Relaxed structures: I4/mmm Gd2BiO2(103) on Im-3m K(110)

3 cells of Gd2BiO2(103) on 5 of K(110), with [3-1-1] along [1-13]; the film is strained by −0.6% and −3.6% in the plane and +2.5% along its normal. The learned potential PET-MAD placed the film on the substrate, for up to three pairs of terminations. DFT then relaxed up to 6 Å on each side of the interface, with the rest of the substrate held and the rest of the film rigid, and the same atoms of each slab alone.

The interface (12 Bi, 24 Gd, 20 K and 24 O atoms), relaxed in r2SCAN+rVV10:
80
Lattice="1.5311 8.6614 0 -10.718 4.3307 0 0 0 38.4" pbc="T T F"
K -3.061 2.164 7.075
K -9.186 6.495 7.075
K -4.592 6.495 7.075
K 0.001 6.495 7.075
K -6.123 10.825 7.075
K 0 0 10.82
K -6.125 4.331 10.82
K -1.531 4.331 10.82
K -7.656 8.661 10.82
K -3.062 8.661 10.82
K -9.188 6.639 14.393
K -4.638 6.562 14.425
K -3.119 2.192 14.473
K -6.172 10.887 14.621
K -0.05 6.551 14.762
K 0.065 0.796 18.14
K -6.379 4.824 18.145
K -3.165 8.583 18.215
K -2.289 4.301 18.269
K -7.736 8.949 18.46
O -3.068 8.247 20.819
O 0.484 6.729 20.945
O -6.7 9.613 20.867
Bi -8.265 6.18 21.043
Bi -0.742 3.171 21.171
Bi -4.537 4.77 21.224
Gd -1.611 6.731 21.709
Gd -5.169 8.166 21.695
Gd -2.269 10.193 21.747
Gd -5.882 11.587 21.745
Gd 1.268 8.661 21.832
Gd -8.786 9.587 21.82
O -4.386 10.1 22.416
O -0.852 8.649 22.472
O -7.955 11.509 22.499
O -3.627 1.972 23.896
O -7.198 3.401 23.892
O -0.067 0.48 23.962
Bi 0.021 5.775 24.62
Bi -3.55 7.231 24.604
Bi -7.054 8.624 24.597
Gd -2.825 3.943 24.665
Gd -6.391 5.371 24.66
Gd -9.977 6.807 24.66
Gd -0.657 9.1 24.713
Gd -4.207 10.544 24.673
Gd -7.765 11.966 24.729
O -1.366 2.416 25.384
O -4.932 3.855 25.385
O -8.499 5.298 25.381
O -2.65 4.341 26.905
O -6.223 5.785 26.905
O -9.795 7.229 26.905
Gd -1.19 2.821 27.608
Gd -4.762 4.264 27.608
Gd -8.335 5.708 27.608
Gd -1.866 6.255 27.641
Gd -5.439 7.699 27.641
Gd -9.011 9.142 27.641
Bi 1.025 8.127 27.661
Bi -2.548 9.57 27.661
Bi -6.121 11.014 27.661
O -0.393 4.761 28.358
O -3.966 6.205 28.358
O -7.538 7.648 28.358
O -1.748 6.535 29.887
O -5.321 7.979 29.887
O -8.893 9.423 29.887
Gd -0.281 5.026 30.506
Gd -3.854 6.47 30.506
Gd -7.427 7.913 30.506
Bi -3.205 3.041 30.552
Bi -6.777 4.484 30.552
Bi -10.35 5.928 30.552
Gd -1.005 8.378 30.774
Gd -4.578 9.821 30.774
Gd -8.151 11.265 30.774
O 0.472 6.881 31.45
O -3.101 8.325 31.45
O -6.674 9.769 31.45

The strained slab of I4/mmm Gd2BiO2(103) alone (12 Bi, 24 Gd and 24 O atoms), relaxed in r2SCAN+rVV10:
60
Lattice="1.5311 8.6614 0 -10.718 4.3307 0 0 0 24" pbc="T T F"
O 0.582 7.027 6.624
O -2.98 8.483 6.622
O -6.548 9.925 6.62
Gd -1.524 6.957 7.31
Gd -5.086 8.407 7.306
Gd -8.66 9.847 7.303
Bi -0.79 3.582 7.429
Bi -8.087 6.523 7.417
Gd -3.733 1.726 7.547
Gd -7.313 3.167 7.544
Bi -4.44 5.078 7.479
Gd -0.175 0.26 7.552
O -0.766 8.823 8.224
O -4.326 10.279 8.215
O -7.9 11.712 8.221
O -0.036 0.584 9.738
O -3.602 2.04 9.729
O -7.177 3.483 9.728
Gd -2.801 4.003 10.486
Gd -6.37 5.444 10.485
Bi 0.101 5.901 10.503
Gd -9.948 6.882 10.484
Bi -3.482 7.357 10.516
Bi -7.057 8.793 10.498
Gd -0.607 9.189 10.465
Gd -4.179 10.637 10.459
Gd -7.75 12.075 10.464
O -1.346 2.46 11.237
O -4.917 3.904 11.24
O -8.489 5.347 11.237
O -2.648 4.348 12.744
O -6.221 5.792 12.744
O -9.793 7.235 12.744
Gd -1.187 2.828 13.447
Gd -4.76 4.271 13.447
Gd -8.333 5.715 13.447
Gd -1.864 6.262 13.48
Gd -5.437 7.705 13.48
Bi 1.027 8.133 13.5
Gd -9.009 9.149 13.48
Bi -2.546 9.577 13.5
Bi -6.119 11.021 13.5
O -0.391 4.768 14.197
O -3.964 6.212 14.197
O -7.536 7.655 14.197
O -1.746 6.542 15.726
O -5.319 7.986 15.726
O -8.892 9.43 15.726
Gd -0.279 5.033 16.345
Gd -3.852 6.476 16.345
Gd -7.425 7.92 16.345
Bi -3.203 3.048 16.391
Bi -6.775 4.491 16.391
Bi -10.348 5.935 16.391
Gd -1.003 8.385 16.613
Gd -4.576 9.828 16.613
Gd -8.149 11.272 16.613
O 0.474 6.888 17.288
O -3.099 8.332 17.288
O -6.672 9.775 17.288
